Relaxed structures from a DFT study of the coincidence interface of C54 TiSi2(001) with N-terminated TiN(111)

They can include metastable forms and reference structures, such as a clean host or a free molecule. Learned potentials proposed many of the starting structures, and made any amorphous part.

A periodic cell (N76Si80Ti97), relaxed in r2SCAN with the first 59 atoms held:
253
Lattice="11.873 4.1324 0 2.3153 12.3972 0 0.2345 0.0124 21.0248" pbc="T T T"
Si 6.384 12.348 0.488
Si 3.893 8.52 0.584
Ti 8.843 11.004 0.603
Ti 3.92 11.207 0.567
Si 8.735 5.501 0.737
Si 1.604 1.84 0.815
Ti 4.077 2.898 0.788
Si 6.392 4.281 0.845
Si 4.018 5.734 0.787
Ti 6.509 6.998 0.76
Ti 11.197 7.108 0.809
Si 8.902 8.342 0.819
Si 6.301 9.82 0.834
Si 8.77 14.175 0.829
Ti 11.041 15.262 0.75
Si 11.41 4.544 0.891
Si 11.326 9.66 0.922
Si 11.127 12.054 0.883
Si 12.97 13.608 0.884
Si 1.762 4.226 1.02
Ti 1.6 7.007 0.962
Ti 5.11 10.427 18.942
Ti 6.681 12.847 18.909
Ti 1.513 0.639 18.983
Ti 5.979 2.877 19.002
Ti 3.102 3.053 19.031
Ti 10.534 5.026 19.027
Ti 7.616 5.262 18.975
Ti 4.733 5.464 19.01
Ti 12.098 7.407 19.01
Ti 9.21 7.651 18.978
Ti 6.356 7.856 18.966
Ti 3.435 8.077 18.966
Ti 10.799 10.035 19.04
Ti 7.928 10.238 19.01
Ti 9.538 12.677 19.043
Ti 11.206 15.053 19.028
Ti 1.791 5.681 19.077
Ti 2.23 10.663 19.069
Ti 12.423 12.433 19.076
N 4.486 2.087 20.051
N 1.609 2.26 20.107
N 10.602 6.675 20.075
N 7.726 6.929 20.057
N 1.984 7.333 20.089
N 6.452 9.472 20.129
N 6.113 4.529 20.167
N 3.703 9.65 20.242
N 10.833 11.763 20.212
N 7.948 11.984 20.23
N 5.291 12.108 20.164
N 9.711 14.342 20.22
N 9.004 4.4 20.288
N 12.093 9.033 20.317
N 9.258 9.31 20.276
N 12.606 14.183 20.328
N 14.264 16.41 20.267
N 4.814 7.095 20.649
N 3.217 4.712 20.681
Ti 2.779 9.037 2.827
Si 7.535 11.774 2.845
Ti 5.228 13.214 2.806
Ti 9.968 4.91 2.923
Ti 5.214 4.961 2.923
Si 5.184 7.681 2.933
Ti 7.569 9.043 2.887
Si 5.201 10.538 2.898
Si 2.74 11.731 2.898
Ti 9.914 13.164 2.875
Si 0.538 2.245 3.034
Si 5.26 2.206 3
Si 7.544 3.506 2.994
Si 2.876 3.56 3.017
Si 2.906 6.31 2.995
Si 7.661 6.338 2.998
Si 9.936 7.622 3.023
Si 9.96 10.402 2.976
Si 12.328 14.635 2.981
Ti 12.383 9.064 3.076
Si 12.263 11.747 3.131
Ti 5.18 9.085 5.038
Si 5.115 11.788 5.007
Ti 0.449 0.763 5.053
Si 2.872 2.145 5.052
Si 5.215 3.523 5.078
Si 9.934 3.513 5.148
Ti 2.831 4.936 5.113
Ti 7.601 4.91 5.129
Si 5.248 6.345 5.08
Si 9.991 6.296 5.116
Si 12.276 7.634 5.136
Si 2.775 7.699 5.08
Si 7.567 7.654 5.092
Ti 9.945 9.043 5.132
Si 2.867 10.455 5.083
Si 7.575 10.47 5.054
Si 9.878 11.773 5.074
Ti 7.543 13.165 5.059
Si 9.977 14.559 5.096
Si 12.346 10.456 5.18
Ti 12.297 13.207 5.152
Si 4.078 12.668 7.081
Si 4.02 1.471 7.201
Ti 6.404 2.832 7.24
Ti 1.67 2.871 7.207
Si 4.084 4.221 7.177
Si 1.583 5.547 7.247
Ti 3.998 7.002 7.232
Si 6.376 8.361 7.173
Si 3.882 9.602 7.18
Si 8.675 9.726 7.204
Ti 6.296 11.141 7.247
Si 8.753 12.517 7.233
Si 8.807 4.181 7.268
Si 6.341 5.543 7.25
Si 11.159 5.567 7.259
Ti 8.775 6.942 7.273
Si 1.675 8.355 7.301
Si 11.14 8.373 7.3
Ti 11.078 11.082 7.26
Si 11.045 13.779 7.323
Ti 13.521 15.19 7.322
Si 4.029 11.278 9.048
Si 3.828 5.442 9.23
Si 1.661 1.638 9.285
Ti 3.996 2.881 9.343
Ti 6.362 7.005 9.323
Si 6.436 9.578 9.277
Si 11.219 4.239 9.394
Ti 1.572 6.855 9.372
Ti 11.125 6.959 9.418
Si 8.601 8.4 9.35
Si 11.261 9.668 9.418
Ti 8.525 11.069 9.357
Si 1.587 4.207 9.528
Si 6.428 4.262 9.465
Si 8.8 5.439 9.453
Si 11.057 12.357 9.463
Si 6.362 12.632 9.454
Si 13.282 13.68 9.496
Si 8.591 13.832 9.462
Ti 11.085 15.19 9.453
Si 3.942 7.79 9.738
Si 9.589 9.602 11.12
Si 3.34 9.786 11.061
Si 8.041 6.874 11.164
Si 5.682 8.281 11.433
Ti 3.839 12.795 11.428
Ti 4.977 5.575 11.493
Ti 10.448 5.024 11.634
Si 6.695 11.195 11.629
Ti 9.55 12.567 11.609
Ti 6.013 2.901 11.661
Si 3.199 3.113 11.715
Si 1.752 5.791 11.748
Ti 12.436 12.492 11.658
Si 12.091 7.41 11.771
Si 11.243 15.083 11.902
N 1.677 2.416 12.534
N 3.162 4.784 12.515
N 6.432 9.536 12.525
N 11.894 4.123 12.744
N 4.949 7.209 12.735
N 12.352 8.993 12.68
N 8.001 11.875 12.748
N 5.297 12.037 12.656
N 4.429 2.258 12.781
N 6.111 4.538 12.784
N 10.765 6.719 12.806
N 1.899 7.262 12.808
N 9.415 9.301 12.808
N 3.518 9.707 12.803
N 10.947 11.739 12.783
N 12.471 14.135 12.841
N 9.747 14.344 12.771
N 9.031 4.222 12.853
N 7.823 6.922 12.858
Ti 7.869 8.603 13.933
Ti 3.7 11.403 13.911
Ti 3.048 1.353 13.955
Ti 7.482 3.635 14.041
Ti 9.183 5.967 13.997
Ti 6.269 6.177 13.992
Ti 3.35 6.469 13.984
Ti 10.724 8.36 14.023
Ti 4.936 8.802 14.008
Ti 2.061 9.014 13.996
Ti 12.24 10.791 14.048
Ti 9.463 10.992 13.995
Ti 8.143 13.605 13.958
Ti 4.623 3.857 14.093
Ti 1.759 4.048 14.134
Ti 12.061 5.726 14.07
Ti 6.57 11.215 14.097
Ti 10.996 13.373 14.107
Ti 12.8 15.761 14.054
N 1.537 0.665 15.245
N 9.237 7.65 15.234
N 6.36 7.868 15.219
N 3.447 8.073 15.246
N 7.959 10.236 15.241
N 5.061 10.455 15.241
N 5.991 2.87 15.258
N 3.12 3.068 15.26
N 10.541 5.033 15.269
N 7.651 5.258 15.266
N 4.733 5.501 15.253
N 1.849 5.698 15.261
N 12.134 7.437 15.266
N 10.824 10.027 15.286
N 2.222 10.655 15.269
N 12.434 12.421 15.285
N 9.539 12.649 15.282
N 6.689 12.877 15.266
N 11.213 15.047 15.306
Ti 4.487 2.167 16.482
Ti 1.629 2.365 16.51
Ti 9.03 4.306 16.525
Ti 6.117 4.54 16.54
Ti 3.25 4.76 16.539
Ti 10.644 6.704 16.505
Ti 7.735 6.918 16.468
Ti 4.854 7.118 16.468
Ti 1.966 7.31 16.543
Ti 12.232 9.086 16.537
Ti 9.342 9.321 16.488
Ti 6.462 9.506 16.505
Ti 3.58 9.727 16.491
Ti 8.079 11.913 16.475
Ti 5.167 12.122 16.473
Ti 9.69 14.322 16.527
Ti 14.206 16.463 16.523
Ti 10.953 11.689 16.572
Ti 12.578 14.071 16.556
N 2.997 1.413 17.724
N 6.216 6.188 17.75
N 7.833 8.578 17.726
N 4.962 8.771 17.717
N 6.578 11.174 17.694
N 8.187 13.6 17.728
N 7.513 3.583 17.76
N 4.607 3.813 17.769
N 1.739 4.025 17.779
N 12.013 5.738 17.754
N 9.132 5.976 17.753
N 3.342 6.397 17.792
N 10.724 8.385 17.759
N 2.073 8.995 17.783
N 12.329 10.755 17.812
N 9.429 10.987 17.788
N 3.706 11.375 17.764
N 11.059 13.379 17.794
N 12.718 15.741 17.788

A periodic cell (N76Si80Ti97), relaxed in r2SCAN with the first 59 atoms held:
253
Lattice="11.873 4.1324 0 2.3153 12.3972 0 0.2345 0.0124 21.0248" pbc="T T T"
Si 6.384 12.348 0.488
Si 3.893 8.52 0.584
Ti 8.843 11.004 0.603
Ti 3.92 11.207 0.567
Si 8.735 5.501 0.737
Si 1.604 1.84 0.815
Ti 4.077 2.898 0.788
Si 6.392 4.281 0.845
Si 4.018 5.734 0.787
Ti 6.509 6.998 0.76
Ti 11.197 7.108 0.809
Si 8.902 8.342 0.819
Si 6.301 9.82 0.834
Si 8.77 14.175 0.829
Ti 11.041 15.262 0.75
Si 11.41 4.544 0.891
Si 11.326 9.66 0.922
Si 11.127 12.054 0.883
Si 12.97 13.608 0.884
Si 1.762 4.226 1.02
Ti 1.6 7.007 0.962
Ti 5.11 10.427 18.942
Ti 6.681 12.847 18.909
Ti 1.513 0.639 18.983
Ti 5.979 2.877 19.002
Ti 3.102 3.053 19.031
Ti 10.534 5.026 19.027
Ti 7.616 5.262 18.975
Ti 4.733 5.464 19.01
Ti 12.098 7.407 19.01
Ti 9.21 7.651 18.978
Ti 6.356 7.856 18.966
Ti 3.435 8.077 18.966
Ti 10.799 10.035 19.04
Ti 7.928 10.238 19.01
Ti 9.538 12.677 19.043
Ti 11.206 15.053 19.028
Ti 1.791 5.681 19.077
Ti 2.23 10.663 19.069
Ti 12.423 12.433 19.076
N 4.486 2.087 20.051
N 1.609 2.26 20.107
N 10.602 6.675 20.075
N 7.726 6.929 20.057
N 1.984 7.333 20.089
N 6.452 9.472 20.129
N 6.113 4.529 20.167
N 3.703 9.65 20.242
N 10.833 11.763 20.212
N 7.948 11.984 20.23
N 5.291 12.108 20.164
N 9.711 14.342 20.22
N 9.004 4.4 20.288
N 12.093 9.033 20.317
N 9.258 9.31 20.276
N 12.606 14.183 20.328
N 14.264 16.41 20.267
N 4.814 7.095 20.649
N 3.217 4.712 20.681
Ti 2.791 9.033 2.834
Si 7.554 11.773 2.831
Ti 5.243 13.221 2.8
Ti 9.979 4.916 2.917
Ti 5.224 4.966 2.919
Si 5.194 7.677 2.931
Ti 7.581 9.036 2.868
Si 5.203 10.543 2.896
Si 2.764 11.747 2.91
Ti 9.932 13.167 2.864
Si 0.549 2.234 3.045
Si 5.267 2.227 3
Si 7.557 3.512 2.98
Si 2.885 3.56 3.024
Si 2.913 6.311 3.002
Si 7.677 6.337 2.988
Si 9.947 7.614 3.026
Si 9.97 10.399 2.969
Si 12.34 14.642 2.975
Ti 12.394 9.057 3.082
Si 12.278 11.735 3.136
Ti 5.231 9.079 5.021
Si 7.644 10.451 5.003
Si 5.157 11.814 4.994
Ti 7.59 13.163 5.029
Ti 0.493 0.761 5.083
Si 2.906 2.144 5.064
Si 5.226 3.541 5.085
Si 9.962 3.527 5.136
Ti 2.873 4.937 5.128
Ti 7.64 4.911 5.107
Si 10.046 6.3 5.13
Si 5.289 6.352 5.084
Si 7.616 7.649 5.081
Si 2.826 7.678 5.102
Ti 10.014 9.037 5.124
Si 2.885 10.439 5.069
Si 9.945 11.777 5.065
Ti 12.344 13.205 5.139
Si 10.018 14.561 5.069
Si 12.333 7.625 5.162
Si 12.412 10.447 5.195
Si 6.451 8.371 7.145
Ti 6.397 11.133 7.126
Si 4.064 1.447 7.173
Ti 6.452 2.81 7.19
Ti 1.732 2.863 7.236
Si 4.131 4.247 7.22
Si 6.39 5.534 7.227
Si 4.006 9.682 7.176
Si 8.747 9.732 7.173
Si 4.072 12.512 7.167
Si 8.808 12.529 7.191
Si 8.849 4.201 7.26
Si 1.661 5.554 7.3
Si 11.2 5.557 7.293
Ti 4.062 6.97 7.291
Ti 8.815 6.958 7.287
Si 1.715 8.363 7.285
Si 11.209 8.381 7.319
Ti 11.139 11.092 7.263
Si 11.097 13.798 7.309
Ti 13.538 15.215 7.275
Si 6.433 9.721 9.196
Si 1.782 1.447 9.252
Ti 4.068 2.855 9.316
Ti 6.447 7.006 9.289
Ti 4.1 11.078 9.267
Ti 8.723 11.087 9.283
Si 6.48 4.189 9.356
Si 11.365 4.205 9.445
Ti 1.724 6.929 9.405
Ti 11.206 6.964 9.425
Si 8.636 8.447 9.358
Si 11.356 9.704 9.442
Si 11.142 12.402 9.435
Si 6.431 12.477 9.383
Si 8.635 13.82 9.427
Ti 11.121 15.209 9.439
Si 1.725 4.216 9.494
Si 4.152 5.528 9.478
Si 8.816 5.467 9.456
Si 4.172 8.339 9.467
Si 13.377 13.811 9.47
Si 3.204 9.692 11.14
Si 9.624 9.655 11.13
Si 8.072 6.922 11.162
Si 5.787 10.966 11.324
Si 5.712 8.06 11.44
Ti 3.725 12.819 11.48
Ti 5.98 2.871 11.616
Ti 10.4 5.047 11.642
Ti 12.457 12.533 11.648
Ti 9.539 12.569 11.618
Si 3.177 3.058 11.678
Si 1.736 5.822 11.739
Si 4.739 5.537 11.751
Si 12.089 7.424 11.767
Si 11.228 15.096 11.89
N 6.211 9.492 12.396
N 1.67 2.448 12.541
N 3.206 4.801 12.532
N 5.961 4.603 12.654
N 4.868 7.071 12.679
N 12.372 9.003 12.667
N 5.202 12.062 12.684
N 4.412 2.255 12.771
N 11.839 4.131 12.777
N 8.988 4.239 12.845
N 10.749 6.734 12.8
N 1.895 7.265 12.83
N 9.409 9.305 12.805
N 10.954 11.752 12.78
N 8.117 11.935 12.829
N 9.73 14.368 12.755
N 7.775 6.929 12.851
N 3.473 9.681 12.853
N 12.453 14.156 12.852
Ti 7.874 8.608 13.943
Ti 6.624 11.241 13.935
Ti 8.141 13.613 13.95
Ti 3.043 1.359 13.967
Ti 7.476 3.642 14.04
Ti 9.162 5.984 13.992
Ti 6.273 6.17 14.031
Ti 10.713 8.359 14.022
Ti 4.907 8.823 14.008
Ti 2.017 9.01 14.022
Ti 12.228 10.803 14.045
Ti 9.464 10.997 13.994
Ti 3.648 11.397 13.968
Ti 4.609 3.84 14.117
Ti 1.742 4.035 14.141
Ti 12.025 5.732 14.085
Ti 3.28 6.473 14.068
Ti 10.979 13.389 14.101
Ti 12.758 15.766 14.068
N 1.522 0.665 15.244
N 9.22 7.661 15.231
N 6.337 7.872 15.194
N 7.944 10.249 15.212
N 5.066 10.453 15.198
N 6.682 12.856 15.231
N 5.988 2.871 15.258
N 3.107 3.06 15.266
N 10.52 5.045 15.275
N 7.636 5.262 15.266
N 4.718 5.497 15.26
N 1.825 5.693 15.283
N 12.122 7.44 15.271
N 3.429 8.079 15.262
N 10.816 10.031 15.291
N 2.194 10.663 15.285
N 12.411 12.423 15.297
N 9.539 12.654 15.289
N 11.185 15.058 15.307
Ti 5.166 12.099 16.448
Ti 4.483 2.159 16.48
Ti 1.621 2.356 16.511
Ti 9.003 4.323 16.51
Ti 6.103 4.537 16.543
Ti 3.243 4.748 16.545
Ti 10.628 6.715 16.506
Ti 7.71 6.926 16.454
Ti 4.846 7.115 16.475
Ti 12.228 9.088 16.54
Ti 9.33 9.327 16.489
Ti 6.444 9.505 16.475
Ti 3.563 9.72 16.493
Ti 8.063 11.909 16.454
Ti 9.679 14.33 16.533
Ti 14.192 16.47 16.54
Ti 1.957 7.313 16.56
Ti 10.949 11.69 16.585
Ti 12.569 14.078 16.558
N 2.993 1.403 17.716
N 7.824 8.581 17.718
N 4.959 8.773 17.713
N 6.574 11.17 17.684
N 8.181 13.595 17.726
N 7.507 3.586 17.762
N 4.602 3.808 17.774
N 1.735 4.02 17.782
N 12.004 5.744 17.754
N 9.124 5.981 17.752
N 6.213 6.188 17.75
N 3.338 6.392 17.796
N 10.717 8.39 17.76
N 2.063 9 17.788
N 12.324 10.753 17.819
N 9.422 10.988 17.788
N 3.704 11.375 17.758
N 11.052 13.382 17.796
N 12.705 15.747 17.788

A periodic cell (N76Si80Ti97), relaxed in r2SCAN with the first 59 atoms held:
253
Lattice="11.873 4.1324 0 2.3153 12.3972 0 0.2345 0.0124 21.0248" pbc="T T T"
Si 6.384 12.348 0.488
Si 3.893 8.52 0.584
Ti 8.843 11.004 0.603
Ti 3.92 11.207 0.567
Si 8.735 5.501 0.737
Si 1.604 1.84 0.815
Ti 4.077 2.898 0.788
Si 6.392 4.281 0.845
Si 4.018 5.734 0.787
Ti 6.509 6.998 0.76
Ti 11.197 7.108 0.809
Si 8.902 8.342 0.819
Si 6.301 9.82 0.834
Si 8.77 14.175 0.829
Ti 11.041 15.262 0.75
Si 11.41 4.544 0.891
Si 11.326 9.66 0.922
Si 11.127 12.054 0.883
Si 12.97 13.608 0.884
Si 1.762 4.226 1.02
Ti 1.6 7.007 0.962
Ti 5.11 10.427 18.942
Ti 6.681 12.847 18.909
Ti 1.513 0.639 18.983
Ti 5.979 2.877 19.002
Ti 3.102 3.053 19.031
Ti 10.534 5.026 19.027
Ti 7.616 5.262 18.975
Ti 4.733 5.464 19.01
Ti 12.098 7.407 19.01
Ti 9.21 7.651 18.978
Ti 6.356 7.856 18.966
Ti 3.435 8.077 18.966
Ti 10.799 10.035 19.04
Ti 7.928 10.238 19.01
Ti 9.538 12.677 19.043
Ti 11.206 15.053 19.028
Ti 1.791 5.681 19.077
Ti 2.23 10.663 19.069
Ti 12.423 12.433 19.076
N 4.486 2.087 20.051
N 1.609 2.26 20.107
N 10.602 6.675 20.075
N 7.726 6.929 20.057
N 1.984 7.333 20.089
N 6.452 9.472 20.129
N 6.113 4.529 20.167
N 3.703 9.65 20.242
N 10.833 11.763 20.212
N 7.948 11.984 20.23
N 5.291 12.108 20.164
N 9.711 14.342 20.22
N 9.004 4.4 20.288
N 12.093 9.033 20.317
N 9.258 9.31 20.276
N 12.606 14.183 20.328
N 14.264 16.41 20.267
N 4.814 7.095 20.649
N 3.217 4.712 20.681
Ti 2.798 9.07 2.826
Si 7.559 11.811 2.838
Ti 5.251 13.258 2.809
Ti 5.233 4.998 2.922
Ti 9.985 4.957 2.913
Si 5.197 7.715 2.928
Ti 7.59 9.073 2.87
Si 5.213 10.579 2.897
Si 2.772 11.781 2.91
Ti 9.938 13.205 2.875
Si 0.556 2.28 3.046
Si 5.275 2.261 3.007
Si 2.891 3.601 3.034
Si 7.562 3.55 2.984
Si 2.923 6.349 3.006
Si 7.682 6.376 2.99
Si 9.952 7.657 3.024
Si 9.976 10.443 2.973
Si 12.342 14.673 2.972
Ti 12.401 9.102 3.09
Si 12.284 11.776 3.145
Ti 5.212 9.124 5.023
Si 7.631 10.499 5.01
Si 5.148 11.861 4.998
Ti 7.568 13.212 5.045
Ti 0.475 0.81 5.078
Si 2.891 2.195 5.076
Si 5.208 3.581 5.096
Si 9.94 3.585 5.116
Ti 2.844 4.995 5.146
Ti 7.612 4.962 5.112
Si 5.273 6.394 5.077
Si 10.024 6.351 5.122
Si 2.787 7.74 5.089
Si 7.596 7.7 5.083
Ti 9.991 9.087 5.124
Si 2.875 10.484 5.059
Si 9.928 11.824 5.084
Ti 12.324 13.257 5.15
Si 9.985 14.614 5.089
Si 12.315 7.681 5.167
Si 12.38 10.506 5.221
Ti 6.391 11.207 7.134
Si 4.056 1.529 7.2
Ti 6.432 2.913 7.242
Ti 1.716 2.952 7.243
Si 4.103 4.337 7.223
Si 8.847 4.29 7.235
Si 6.378 5.626 7.245
Ti 4.044 7.086 7.218
Si 6.449 8.447 7.151
Si 3.992 9.77 7.176
Si 8.737 9.802 7.183
Si 4.064 12.594 7.161
Si 8.801 12.614 7.214
Ti 13.537 15.321 7.228
Si 11.195 5.65 7.279
Ti 8.809 7.042 7.28
Si 1.731 8.479 7.331
Si 11.201 8.462 7.307
Ti 11.129 11.197 7.311
Si 11.083 13.905 7.293
Si 1.635 5.668 7.359
Si 6.427 9.8 9.209
Si 1.775 1.526 9.253
Ti 4.036 2.966 9.336
Si 3.898 5.652 9.284
Ti 6.373 7.065 9.304
Ti 4.094 11.165 9.26
Ti 8.746 11.152 9.301
Si 11.355 4.298 9.409
Si 8.832 5.54 9.437
Ti 11.178 7.054 9.421
Si 4.13 8.395 9.446
Si 8.59 8.502 9.36
Si 11.339 9.754 9.436
Si 6.418 12.552 9.394
Ti 11.08 15.328 9.396
Si 6.453 4.341 9.474
Ti 1.652 7.091 9.544
Si 11.136 12.615 9.495
Si 8.594 13.872 9.454
Si 13.332 14.008 9.452
Si 1.649 4.25 9.553
Si 9.631 9.639 11.131
Si 3.196 9.753 11.098
Si 8.041 6.942 11.152
Si 5.799 10.988 11.319
Si 5.673 8.091 11.442
Ti 4.968 5.466 11.528
Ti 3.741 12.846 11.482
Ti 6.003 2.874 11.64
Ti 10.403 5.039 11.632
Ti 9.481 12.558 11.638
Si 3.202 3.095 11.701
Si 1.778 5.726 11.753
Si 12.089 7.412 11.775
Si 12.416 12.294 11.786
Si 11.246 15.026 11.838
N 6.223 9.518 12.387
N 1.668 2.422 12.544
N 3.161 4.76 12.553
N 4.902 7.132 12.73
N 12.348 8.987 12.693
N 5.209 12.063 12.685
N 12.441 13.931 12.676
N 4.42 2.236 12.78
N 11.844 4.106 12.751
N 9.036 4.155 12.825
N 6.121 4.503 12.803
N 10.749 6.708 12.799
N 7.799 6.913 12.845
N 1.834 7.255 12.793
N 9.41 9.292 12.81
N 3.44 9.662 12.814
N 10.999 11.721 12.765
N 8.119 11.919 12.836
N 9.758 14.312 12.759
Ti 7.876 8.584 13.947
Ti 6.623 11.222 13.942
Ti 3.039 1.35 13.968
Ti 7.485 3.599 14.023
Ti 9.161 5.949 13.989
Ti 6.273 6.153 14.002
Ti 3.363 6.425 14.005
Ti 10.718 8.331 14.021
Ti 4.915 8.793 13.982
Ti 9.462 10.955 14.002
Ti 3.66 11.379 13.953
Ti 8.142 13.601 13.966
Ti 12.78 15.749 14.049
Ti 4.615 3.837 14.095
Ti 1.753 4.02 14.137
Ti 12.034 5.707 14.076
Ti 2.065 8.978 14.056
Ti 12.251 10.722 14.106
Ti 11.005 13.349 14.12
N 1.526 0.652 15.242
N 9.22 7.632 15.228
N 6.348 7.857 15.201
N 3.441 8.054 15.25
N 7.945 10.235 15.211
N 5.067 10.442 15.196
N 6.684 12.847 15.233
N 5.996 2.857 15.263
N 3.116 3.048 15.267
N 10.526 5.009 15.261
N 7.647 5.239 15.262
N 4.733 5.481 15.263
N 1.85 5.676 15.276
N 12.123 7.416 15.271
N 10.813 10.008 15.299
N 2.203 10.633 15.271
N 12.424 12.395 15.3
N 9.549 12.633 15.285
N 11.214 15.026 15.293
Ti 5.173 12.095 16.443
Ti 4.49 2.15 16.482
Ti 1.622 2.345 16.515
Ti 9.02 4.285 16.512
Ti 6.114 4.527 16.536
Ti 3.236 4.744 16.537
Ti 10.627 6.688 16.502
Ti 7.719 6.911 16.47
Ti 4.843 7.115 16.458
Ti 12.222 9.073 16.542
Ti 9.335 9.312 16.48
Ti 6.453 9.504 16.473
Ti 3.57 9.711 16.489
Ti 8.07 11.899 16.452
Ti 9.696 14.314 16.532
Ti 14.2 16.442 16.519
Ti 1.955 7.3 16.551
Ti 10.951 11.678 16.583
Ti 12.579 14.059 16.555
N 2.996 1.4 17.716
N 9.124 5.968 17.748
N 6.209 6.183 17.747
N 7.824 8.575 17.719
N 4.964 8.769 17.71
N 6.577 11.168 17.686
N 8.186 13.59 17.725
N 7.509 3.58 17.761
N 4.603 3.807 17.768
N 1.736 4.013 17.782
N 12.005 5.73 17.75
N 3.339 6.388 17.793
N 10.717 8.373 17.759
N 2.072 8.99 17.786
N 12.326 10.744 17.819
N 9.424 10.98 17.787
N 3.71 11.37 17.758
N 11.059 13.372 17.797
N 12.714 15.734 17.788
